Relaxed structures from a DFT study of these cases:
- an O vacancy near the interface of amorphous Al2O3 on amorphous InGaZnO4
- an O vacancy with added H near the interface of amorphous Al2O3 on amorphous InGaZnO4

They can include metastable forms and reference structures, such as a clean host or a free molecule. Learned potentials proposed many of the starting structures, and made any amorphous part.

A periodic cell (Al52Ga20HIn20O157Zn20, charge +3), relaxed in r2SCAN:
270
Lattice="11 0 0 0 11 0 0 0 25.6374" pbc="T T T"
O 0.25 9.887 0.226
Ga 8.266 3.73 0.348
O 5.523 7.087 0.345
O 7.539 9.467 0.293
In 2.514 3.928 0.553
Zn 3.546 0.532 0.697
Zn 6.962 0.265 0.753
Ga 5.636 5.273 1.076
O 8.888 5.338 1.057
In 3.5 7.482 1.109
O 1.353 7.702 1.119
In 9.403 9.079 1.075
O 5.889 3.243 1.196
In 10.899 6.118 1.157
O 3.791 5.355 1.371
O 9.089 2.656 1.619
O 3.315 9.796 1.591
O 0.392 0.943 1.738
O 3.095 2.189 1.665
Zn 10.988 2.868 1.676
Zn 1.438 9.648 1.841
O 0.9 4.484 2.168
O 5.78 0.304 2.364
O 8.747 10.626 2.433
O 9.639 7.522 2.525
Ga 5.75 2.132 2.596
O 6.357 5.63 2.813
Zn 8.404 5.828 2.939
Ga 10.328 0.297 3.084
O 4.294 7.707 3.069
Ga 2.824 2.036 3.466
Zn 8.84 2.891 3.522
O 0.367 9.727 3.486
In 4.228 9.893 3.5
O 1.062 6.728 3.713
O 7.135 2.119 3.821
O 4.568 2.719 3.911
Zn 4.958 4.738 3.945
Ga 1.32 4.89 3.982
Ga 10.727 7.972 3.971
In 7.334 10.951 4.137
O 2.88 0.38 4.197
O 9.351 4.586 4.219
O 1.564 3.023 4.304
Zn 2.885 7.127 4.31
In 6.015 7.363 4.299
O 10.075 1.477 4.466
O 5.982 9.425 4.483
O 3.186 5.194 4.591
O 7.913 6.922 4.971
Zn 1.557 10.196 5.048
O 2.939 8.859 5.126
O 8.741 10.075 5.436
Ga 5.731 2.492 5.502
O 6.172 4.308 5.482
Zn 0.151 2.941 5.652
O 10.635 8.15 5.769
O 0.848 4.93 5.932
In 8.302 5.024 5.936
O 6.595 0.959 5.958
O 5.006 6.875 6.103
In 9.737 0.557 6.444
In 2.796 4.136 6.455
O 4.175 2.438 6.625
In 8.632 8.264 6.554
Zn 0.273 6.572 6.744
O 0.773 10.776 6.731
In 3.867 8.36 6.945
O 9.756 2.639 7.012
Zn 2.783 0.984 7.081
O 1.532 2.533 7.146
Zn 5.679 5.44 7.287
O 4.126 10.465 7.325
O 9.374 6.351 7.373
O 1.725 7.737 7.612
O 7.426 4.434 7.74
In 6.344 10.874 7.673
O 7.028 8.869 7.774
Ga 0.788 9.339 7.904
O 8.439 0.448 8.125
O 4.044 4.603 8.103
In 8.091 2.576 8.47
Ga 4.436 2.75 8.571
O 6.09 1.909 8.668
In 0.244 3.07 8.737
O 10.11 9.116 8.693
Zn 8.478 5.569 8.986
O 4.192 8.388 9.062
O 3.318 1.233 9.157
O 5.987 6.185 9.168
Ga 3.868 10.29 9.243
O 1.941 9.824 9.348
O 9.429 3.859 9.577
Zn 2.245 7.691 9.569
In 6.323 8.207 9.635
O 10.888 1.244 9.715
O 5.696 10.439 9.827
O 1.729 3.934 9.89
In 9.349 10.91 9.959
Zn 1.6 0.55 10.132
Ga 4.653 5.335 10.104
O 8.32 7.106 10.228
Ga 9.979 7.95 10.192
O 4.551 3.465 10.384
O 0.503 7.004 10.386
Zn 6.127 1.318 10.572
O 8.081 1.5 10.599
O 3.207 6.445 10.702
Ga 2.858 2.99 11.09
O 9.746 9.407 11.38
In 9.309 2.853 11.549
In 1.275 5.396 11.484
O 2.196 1.401 11.722
O 3.436 9.418 11.829
O 5.462 5.986 11.854
Zn 7.524 6.258 11.89
Ga 4.266 7.582 11.884
O 5.948 8.537 11.962
O 0.05 3.707 12.079
O 5.311 1.286 12.29
O 8.264 4.548 12.345
Zn 5.089 10.38 12.398
O 2.753 4.188 12.466
O 10.163 1.187 12.884
Ga 1.012 1.272 13.106
Zn 4.265 4.995 13.112
Ga 9.804 8.928 13.173
O 8.352 7.681 13.269
Ga 2.328 9.127 13.308
O 3.313 7.341 13.432
O 0.569 8.294 13.482
O 0.722 5.617 13.633
Ga 5.952 2.174 13.723
Al 0.18 3.99 13.791
Ga 6.742 8.426 13.751
O 5.867 4.047 13.872
O 7.789 2.309 13.982
Al 8.029 4.088 13.998
O 1.562 10.745 13.957
O 6.393 10.193 14.075
O 1.101 2.614 14.362
Al 0.73 6.971 14.673
O 9.463 9.895 14.722
In 9.33 1.039 14.824
O 9.691 3.959 14.802
O 7.568 5.441 15.122
O 5.796 7.452 15.147
O 3.195 9.202 15.079
Al 5.785 5.274 15.237
O 4.097 5.646 15.212
Al 3.73 7.473 15.247
O 5.279 1.426 15.321
O 10.287 7.158 15.689
Al 2.013 10.377 15.682
Al 6.24 10.952 15.656
O 2.065 6.793 15.777
O 3.14 3.389 15.904
Al 1.544 2.514 16.096
Al 2.6 5.083 16.132
Al 8.721 6.433 16.064
Al 9.876 8.892 16.159
O 7.765 0.648 16.303
O 2.29 0.959 16.328
O 10.516 1.929 16.442
O 0.878 4.296 16.429
O 8.185 8.111 16.418
O 0.539 9.576 16.411
Al 4.586 2.623 16.455
O 5.81 3.946 16.51
Al 10.193 3.712 16.573
O 5.631 9.703 16.721
Al 6.425 8.028 16.894
O 8.955 4.944 17.165
O 4.191 7.652 17.335
Al 7.208 4.479 17.363
O 6.761 6.184 17.603
O 2.789 10.105 17.672
Al 4.314 9.347 17.844
O 2.784 5.231 17.921
Al 7.812 1.175 17.974
O 4.309 1.861 18.002
O 1.599 2.499 18.105
Al 1.092 9.49 18.114
Al 2.641 0.965 18.196
O 7.53 2.997 18.352
O 10.331 3.422 18.456
Al 1.359 4.275 18.519
Al 3.011 6.881 18.457
O 10.231 8.966 18.545
Al 10.912 1.735 18.638
O 1.536 7.864 18.643
O 6.423 0.444 18.714
O 9.332 0.747 18.732
O 6.748 8.477 18.683
O 0.879 0.138 18.815
O 0.254 5.675 18.838
H 6.995 2.953 19.227
Al 9.702 4.923 19.178
Al 7.264 6.902 19.202
Al 10.806 7.348 19.245
O 8.97 6.589 19.269
Al 5.049 1.376 19.568
O 4.581 9.45 19.597
Al 9.487 10.214 19.632
Al 6.348 9.893 19.826
O 3.307 0.785 19.977
O 3.688 6.63 20.11
O 1.893 4.183 20.324
O 0.413 1.862 20.446
O 6.077 2.85 20.428
O 6.188 6.091 20.361
O 7.994 10.103 20.488
Al 0.948 0.151 20.716
O 1.952 9.654 20.784
O 9.679 4.615 20.915
O 5.645 0.371 20.975
O 0.043 7.396 20.988
Al 3.669 10.221 20.999
Al 5.948 4.51 21.139
Al 2.901 5.404 21.097
O 10.414 10.324 21.078
Al 5.029 7.4 21.21
O 6.298 8.648 21.426
Al 1.255 2.961 21.462
O 4.272 4.464 21.776
Al 0.013 5.745 21.839
Al 1.585 8.145 21.771
Al 6.644 1.59 21.888
O 3.628 8.418 21.981
O 1.811 6.29 22.142
Al 7.615 9.599 22.144
O 8.268 2.316 22.278
Al 8.848 4.171 22.444
O 7.143 4.778 22.435
O 0.983 0.385 22.523
O 2.592 2.399 22.547
O 0.412 3.996 22.611
O 3.85 10.911 22.772
Al 10.583 10.211 22.88
Al 4.039 3.229 23.021
O 5.121 6.66 23.005
O 9.059 9.054 23.007
O 7.02 0.069 23.053
O 5.572 2.353 23.122
O 9.701 5.918 23.05
Al 2.428 0.775 23.323
O 0.732 8.806 23.27
Al 4.116 8.033 23.633
Al 6.522 5.822 23.74
Al 9.249 7.44 23.778
Al 5.343 10.886 23.755
Al 8.721 1.717 23.909
O 10 0.519 24.194
O 9.32 3.529 24.215
O 7.539 7.195 24.203
O 5.358 9.168 24.244
Al 0.107 3.904 24.336
O 4.029 3.457 24.743
O 2.805 7.977 24.743
O 2.133 0.485 24.985
Al 1.012 8.358 25.017
Al 5.712 2.664 25.059
O 6.566 4.623 25.063
O 7.497 1.981 25.19
O 0.972 5.148 25.194
O 10.237 7.632 25.229
Al 6.536 8.268 25.215
O 5.2 0.835 25.256
O 0.603 2.558 25.348
Al 0.433 0.722 25.522

A periodic cell (Al52Ga20HIn20O157Zn20, charge +3), relaxed in r2SCAN:
270
Lattice="11 0 0 0 11 0 0 0 25.6374" pbc="T T T"
O 7.651 9.489 0.169
O 0.251 9.88 0.262
Ga 8.362 3.772 0.377
In 2.629 3.982 0.548
O 5.736 7.185 0.624
Zn 3.569 0.527 0.711
Zn 7.145 0.247 0.86
In 9.438 9.036 1.045
Ga 5.732 5.301 1.133
O 9.047 5.357 1.089
In 0.015 6.12 1.069
In 3.616 7.534 1.096
O 1.415 7.713 1.095
O 5.968 3.214 1.257
O 3.882 5.413 1.389
O 3.098 2.196 1.643
O 9.16 2.678 1.637
Zn 0.068 2.88 1.638
O 3.344 9.798 1.61
O 0.427 0.948 1.732
Zn 1.471 9.627 1.874
O 1.008 4.495 2.1
O 5.841 0.268 2.394
O 8.747 10.638 2.388
O 9.676 7.541 2.505
Ga 5.807 2.097 2.634
O 6.437 5.582 2.889
Zn 8.493 5.834 2.953
Ga 10.333 0.308 3.059
O 4.319 7.708 3.103
Ga 2.838 2.03 3.447
Zn 8.867 2.887 3.535
O 0.363 9.732 3.481
In 4.266 9.88 3.528
O 1.074 6.716 3.686
O 7.183 2.091 3.862
O 4.587 2.688 3.915
Ga 1.353 4.879 3.946
Zn 4.991 4.71 3.968
Ga 10.748 7.968 3.969
O 2.895 0.37 4.176
In 7.36 10.929 4.176
O 1.548 3.009 4.257
O 9.387 4.571 4.252
Zn 2.896 7.112 4.292
In 6.051 7.338 4.313
O 10.089 1.454 4.471
O 6.011 9.399 4.523
O 3.206 5.172 4.579
O 7.951 6.918 5.004
Zn 1.569 10.195 5.026
O 2.934 8.842 5.127
Ga 5.709 2.458 5.533
O 6.169 4.265 5.527
O 8.774 10.066 5.463
Zn 0.128 2.96 5.628
O 10.661 8.132 5.767
O 0.861 4.916 5.893
O 6.556 0.917 5.969
In 8.295 5.007 5.951
O 5.026 6.837 6.117
In 2.788 4.116 6.441
In 9.76 0.558 6.472
O 4.137 2.403 6.622
In 8.667 8.259 6.599
Zn 0.278 6.535 6.728
O 0.806 10.764 6.723
In 3.861 8.313 6.94
O 9.726 2.646 7.01
Zn 2.741 0.948 7.07
O 1.5 2.533 7.131
Zn 5.662 5.404 7.327
O 4.12 10.415 7.322
O 9.397 6.318 7.39
O 1.733 7.682 7.598
In 6.316 10.842 7.688
O 7.423 4.431 7.769
O 7.025 8.845 7.8
Ga 0.785 9.288 7.855
O 8.409 0.437 8.125
O 4.004 4.562 8.117
In 8.058 2.561 8.488
Ga 4.382 2.71 8.577
O 10.081 9.056 8.586
O 6.048 1.891 8.668
In 0.213 3.046 8.727
Zn 8.504 5.529 8.999
O 3.279 1.18 9.114
O 4.168 8.336 9.066
O 5.926 6.131 9.219
Ga 3.834 10.233 9.23
O 1.91 9.758 9.329
O 10.875 1.165 9.584
O 9.421 3.832 9.62
Zn 2.197 7.617 9.563
In 6.285 8.159 9.631
O 1.659 3.883 9.948
O 5.646 10.416 9.858
In 9.301 10.926 9.968
Zn 1.578 0.514 10.059
Ga 4.582 5.288 10.135
Ga 9.944 7.9 10.083
O 8.277 7.07 10.208
O 0.437 6.919 10.343
O 4.485 3.417 10.404
Zn 6.076 1.309 10.577
O 8.03 1.527 10.582
O 3.139 6.393 10.73
Ga 2.809 2.961 11.146
O 9.7 9.356 11.266
In 1.136 5.302 11.518
In 9.233 2.869 11.612
O 2.158 1.332 11.672
O 3.384 9.363 11.813
O 5.39 5.93 11.909
Zn 7.461 6.242 11.874
Ga 4.201 7.528 11.891
O 5.888 8.483 11.953
O 0.012 3.58 12.227
O 5.198 1.272 12.281
Zn 5.02 10.35 12.349
O 8.201 4.572 12.414
O 2.696 4.149 12.533
O 10.066 1.071 12.747
Ga 0.905 1.2 12.985
Ga 9.758 8.895 13.043
Zn 4.197 4.982 13.19
O 8.29 7.673 13.237
Ga 2.27 9.088 13.279
O 0.518 8.253 13.385
O 3.258 7.33 13.462
O 0.536 5.58 13.575
Ga 5.859 2.155 13.702
Ga 6.678 8.398 13.724
O 7.696 2.235 13.805
O 1.477 10.687 13.895
Al 0.171 3.917 13.999
Al 7.903 4.021 14.032
O 5.859 4.059 14.01
O 6.236 10.132 14.088
O 1.012 2.388 14.341
O 9.463 9.951 14.52
Al 0.625 6.94 14.585
In 9.29 1.1 14.725
O 9.531 3.683 14.828
O 3.064 9.162 15.122
O 5.849 7.367 15.204
O 7.587 5.314 15.344
Al 5.705 5.378 15.333
O 3.983 5.645 15.253
Al 3.548 7.436 15.302
O 5.328 1.48 15.372
O 10.196 7.244 15.56
Al 1.886 10.371 15.618
Al 6.199 10.929 15.66
O 1.902 6.744 15.756
O 3.09 3.369 15.881
Al 9.827 8.986 15.932
O 0.719 4.221 15.95
Al 1.506 2.435 16.056
Al 2.397 5.01 16.104
O 7.83 0.439 16.206
Al 8.697 6.553 16.171
O 2.312 0.887 16.312
O 8.209 8.285 16.387
O 0.416 9.635 16.442
Al 4.599 2.73 16.454
O 10.598 1.872 16.563
Al 10.054 3.637 16.613
O 5.698 4.135 16.696
O 5.549 9.675 16.749
Al 6.507 8.105 16.886
Al 7.364 4.526 17.116
O 9.21 5.214 17.279
O 3.979 7.584 17.314
O 8.12 2.984 17.397
O 6.997 6.307 17.56
Al 7.916 1.261 17.773
Al 4.22 9.253 17.841
O 2.724 10.056 17.801
O 4.346 1.887 17.948
O 2.35 5.186 17.926
O 1.678 2.496 18.026
Al 2.696 0.96 18.15
Al 0.97 9.508 18.151
O 10.607 3.639 18.425
Al 2.766 6.816 18.397
Al 10.951 1.768 18.498
O 6.526 0.574 18.637
O 1.314 7.798 18.63
O 6.785 8.543 18.677
O 0.868 0.179 18.826
O 9.33 0.912 18.78
O 10.238 9.105 18.83
Al 1.385 4.042 18.925
Al 9.704 5.024 19.125
Al 7.34 6.977 19.219
O 9.054 6.704 19.445
Al 5.162 1.551 19.498
Al 10.739 7.518 19.562
O 4.609 9.335 19.638
Al 6.42 10.026 19.739
Al 9.526 10.439 19.748
O 3.359 0.911 19.922
O 0.228 5.597 19.876
O 3.602 6.642 19.971
O 0.461 2.065 20.271
H 8.85 3.179 20.29
O 6.166 6.192 20.277
O 6.091 2.863 20.472
O 2.195 4.009 20.511
O 8.845 4.132 20.472
O 8.011 10.204 20.526
Al 1.032 0.328 20.672
Al 4.918 7.726 20.735
O 5.606 0.368 20.873
O 2.088 9.853 20.895
Al 3.799 10.501 20.985
Al 6.087 4.585 21.08
Al 3.046 5.419 21.145
O 0.166 7.722 21.244
O 10.478 10.599 21.191
O 6.316 8.638 21.395
Al 1.332 2.797 21.627
Al 0.255 5.9 21.73
O 4.463 4.612 21.813
Al 6.625 1.63 21.898
Al 1.766 8.343 21.878
O 3.695 8.312 21.996
Al 7.576 9.601 22.136
O 1.936 6.32 22.168
O 1.199 0.993 22.327
O 8.306 2.288 22.296
O 0.188 3.973 22.429
Al 8.895 4.16 22.405
O 7.198 4.804 22.462
O 9.68 5.93 22.643
O 3.918 0.02 22.787
O 2.708 2.728 22.868
O 9.069 9.037 22.934
Al 10.508 10.201 22.905
O 6.968 0.067 23.005
Al 4.235 3.471 23.143
O 5.657 2.415 23.191
O 0.9 9.13 23.322
Al 2.561 0.989 23.378
O 5.092 6.455 23.572
Al 9.305 7.385 23.628
Al 4.207 7.918 23.643
Al 6.621 5.755 23.837
Al 5.372 10.848 23.829
Al 8.782 1.744 23.926
O 10.073 0.515 24.129
O 9.348 3.579 24.212
Al 0.164 3.85 24.246
O 7.656 7.148 24.214
O 5.417 9.122 24.238
O 2.864 8.034 24.735
O 4.243 3.569 24.876
O 2.158 0.455 24.962
O 10.389 7.578 25.023
Al 1.095 8.435 25.007
Al 5.808 2.605 25.142
O 1.061 5.084 25.085
O 7.587 1.915 25.23
O 6.776 4.625 25.202
Al 6.619 8.231 25.206
O 5.229 0.821 25.298
O 0.58 2.511 25.287
Al 0.475 0.704 25.524

A periodic cell (Al52Ga20HIn20O157Zn20, charge +3), relaxed in r2SCAN:
270
Lattice="11 0 0 0 11 0 0 0 25.6374" pbc="T T T"
O 7.676 9.488 0.186
O 0.292 9.878 0.253
Ga 8.422 3.813 0.369
In 2.675 3.972 0.495
O 5.759 7.152 0.632
Zn 3.586 0.522 0.719
Zn 7.249 0.269 0.886
In 9.476 9.027 1.04
O 9.102 5.377 1.117
In 0.066 6.115 1.097
In 3.639 7.516 1.09
O 1.439 7.715 1.106
Ga 5.746 5.265 1.172
O 5.933 3.178 1.251
O 3.894 5.396 1.388
O 3.102 2.199 1.622
O 9.19 2.686 1.612
Zn 0.104 2.88 1.612
O 3.376 9.78 1.589
O 0.455 0.951 1.714
Zn 1.503 9.627 1.876
O 1.048 4.479 2.099
O 5.877 0.247 2.379
O 8.782 10.65 2.372
O 9.687 7.56 2.526
Ga 5.831 2.073 2.638
O 6.457 5.556 2.913
Zn 8.523 5.85 2.979
Ga 10.369 0.315 3.051
O 4.339 7.694 3.099
Ga 2.853 2.031 3.428
Zn 8.889 2.886 3.514
O 0.39 9.737 3.478
In 4.298 9.868 3.509
O 1.083 6.711 3.676
O 7.219 2.071 3.847
O 4.604 2.669 3.913
Ga 1.379 4.872 3.94
Zn 5.006 4.691 3.989
Ga 10.771 7.978 3.977
O 2.91 0.354 4.117
In 7.382 10.919 4.172
O 1.586 3.005 4.28
O 9.401 4.557 4.262
Zn 2.906 7.111 4.282
In 6.063 7.323 4.322
O 10.116 1.457 4.465
O 6.037 9.383 4.512
O 3.223 5.174 4.581
O 7.965 6.901 5.008
Zn 1.604 10.209 5.02
O 2.953 8.839 5.118
Ga 5.69 2.438 5.548
O 6.173 4.236 5.543
O 8.793 10.065 5.464
Zn 0.122 2.973 5.619
O 10.675 8.133 5.775
O 0.866 4.917 5.88
O 6.541 0.897 5.953
In 8.303 4.986 5.96
O 5.038 6.831 6.125
In 2.782 4.103 6.434
In 9.771 0.566 6.471
O 4.116 2.384 6.624
In 8.676 8.255 6.602
Zn 0.283 6.527 6.729
O 0.822 10.765 6.714
In 3.863 8.306 6.94
O 9.709 2.656 7
Zn 2.712 0.945 7.097
O 1.48 2.537 7.138
Zn 5.66 5.398 7.34
O 4.111 10.41 7.321
O 9.407 6.31 7.392
O 1.737 7.676 7.594
In 6.311 10.836 7.682
O 7.422 4.439 7.781
O 7.027 8.841 7.796
Ga 0.784 9.281 7.841
O 8.404 0.44 8.116
O 3.996 4.554 8.108
In 8.049 2.563 8.487
Ga 4.371 2.71 8.579
O 10.079 9.051 8.574
O 6.038 1.893 8.656
In 0.202 3.046 8.735
Zn 8.511 5.531 9.005
O 3.271 1.178 9.123
O 4.164 8.332 9.068
O 5.916 6.128 9.23
Ga 3.827 10.228 9.227
O 1.903 9.752 9.323
O 10.876 1.149 9.555
O 9.413 3.827 9.627
Zn 2.187 7.612 9.56
In 6.279 8.159 9.629
O 5.643 10.416 9.845
O 1.644 3.885 9.957
In 9.293 10.932 9.962
Zn 1.57 0.501 10.072
Ga 9.939 7.905 10.079
Ga 4.577 5.291 10.154
O 8.272 7.076 10.206
O 0.427 6.918 10.346
O 4.473 3.42 10.404
Zn 6.066 1.302 10.568
O 8.018 1.529 10.575
O 3.126 6.395 10.734
Ga 2.798 2.963 11.148
O 9.7 9.364 11.26
In 1.118 5.301 11.529
In 9.2 2.876 11.626
O 2.134 1.34 11.678
O 3.36 9.374 11.814
O 5.372 5.939 11.918
Zn 7.446 6.256 11.874
Ga 4.182 7.54 11.888
O 5.867 8.492 11.942
O 10.98 3.59 12.24
O 5.179 1.281 12.267
O 8.18 4.587 12.419
Zn 4.992 10.36 12.354
O 2.679 4.148 12.535
O 10.042 1.078 12.742
Ga 0.88 1.215 12.991
Ga 9.74 8.909 13.04
Zn 4.163 5.005 13.201
O 8.269 7.692 13.224
Ga 2.243 9.094 13.281
O 0.493 8.255 13.399
O 3.24 7.34 13.46
O 0.525 5.584 13.589
Ga 5.839 2.172 13.685
Ga 6.655 8.408 13.716
O 7.678 2.25 13.791
O 1.444 10.694 13.894
Al 0.131 3.928 14.012
Al 7.874 4.039 14.037
O 5.832 4.069 14.009
O 6.209 10.143 14.072
O 0.963 2.395 14.357
O 9.452 9.961 14.519
Al 0.596 6.943 14.602
In 9.276 1.117 14.725
O 9.495 3.698 14.847
O 3.034 9.175 15.12
O 5.815 7.387 15.191
O 7.549 5.33 15.344
Al 5.679 5.394 15.331
O 3.955 5.657 15.254
Al 3.53 7.451 15.299
O 5.302 1.497 15.353
O 10.166 7.233 15.582
Al 1.846 10.376 15.618
Al 6.172 10.946 15.64
O 1.884 6.76 15.764
O 3.052 3.378 15.88
Al 9.804 8.984 15.928
O 0.684 4.238 15.97
Al 1.465 2.45 16.073
Al 2.367 5.023 16.117
O 7.806 0.44 16.184
Al 8.661 6.552 16.205
O 2.255 0.892 16.32
Al 4.569 2.745 16.438
O 8.182 8.298 16.378
O 0.39 9.631 16.457
O 10.543 1.892 16.575
Al 10.034 3.665 16.639
O 5.653 4.159 16.697
O 5.523 9.698 16.733
Al 6.476 8.13 16.872
Al 7.323 4.526 17.128
O 9.133 5.179 17.291
O 3.982 7.608 17.312
O 7.996 2.961 17.472
O 6.968 6.339 17.553
Al 7.913 1.228 17.76
Al 4.213 9.281 17.845
O 2.708 10.062 17.808
O 4.311 1.87 17.915
O 2.313 5.2 17.936
O 1.632 2.522 18.029
Al 2.645 0.968 18.148
Al 0.96 9.51 18.169
Al 2.775 6.822 18.39
Al 10.912 1.786 18.529
O 10.526 3.63 18.465
O 6.514 0.552 18.63
O 1.319 7.788 18.635
O 6.793 8.597 18.664
O 0.872 0.197 18.839
O 9.319 0.874 18.772
O 10.267 9.116 18.877
Al 1.315 4.074 18.95
Al 9.564 4.971 19.237
Al 7.383 7.039 19.18
Al 5.133 1.497 19.438
O 9.089 6.766 19.356
Al 10.751 7.493 19.558
O 4.62 9.382 19.648
H 7.096 2.951 19.786
Al 6.44 10.037 19.773
Al 9.54 10.44 19.779
O 3.393 0.894 19.915
O 0.167 5.522 19.912
O 3.648 6.655 19.942
O 6.205 2.996 20.187
O 0.478 2.079 20.284
O 6.225 6.34 20.305
O 2.239 4.008 20.479
O 8.434 4.372 20.479
O 8.028 10.217 20.57
Al 1.03 0.342 20.69
Al 4.942 7.743 20.72
O 5.674 0.485 20.888
O 2.077 9.847 20.892
Al 6.362 4.721 21.032
Al 3.775 10.474 20.996
Al 3.149 5.387 21.098
O 0.202 7.681 21.241
O 10.488 10.618 21.229
O 6.287 8.717 21.404
Al 1.398 2.81 21.613
O 4.625 4.568 21.665
Al 0.303 5.86 21.74
Al 1.784 8.317 21.867
Al 6.718 1.465 22.039
O 3.711 8.314 21.992
O 2.01 6.284 22.124
Al 7.607 9.553 22.162
O 1.275 1.025 22.318
O 8.33 2.241 22.312
Al 8.847 4.164 22.302
O 0.254 3.975 22.419
O 7.184 4.787 22.599
O 9.717 5.908 22.66
O 2.811 2.756 22.822
O 3.95 10.995 22.775
O 9.1 8.998 22.943
Al 10.523 10.17 22.926
Al 4.35 3.512 23.068
O 6.968 10.968 23.071
O 5.713 2.389 23.153
O 0.921 9.104 23.32
Al 2.634 1.032 23.369
O 5.06 6.387 23.575
Al 9.321 7.345 23.648
Al 4.201 7.865 23.639
Al 6.607 5.758 23.925
Al 5.355 10.773 23.866
Al 8.864 1.785 23.959
O 10.114 0.508 24.134
O 9.378 3.583 24.206
Al 0.186 3.869 24.226
O 7.653 7.161 24.222
O 5.398 9.062 24.278
O 2.865 7.991 24.732
O 4.317 3.594 24.818
O 2.203 0.472 24.941
O 10.402 7.572 25.043
Al 1.113 8.419 25.009
Al 5.826 2.568 25.14
O 1.089 5.09 25.084
O 7.611 1.893 25.222
Al 6.637 8.231 25.248
O 5.218 0.812 25.276
O 0.613 2.517 25.258
O 6.83 4.646 25.285
Al 0.521 0.704 25.505
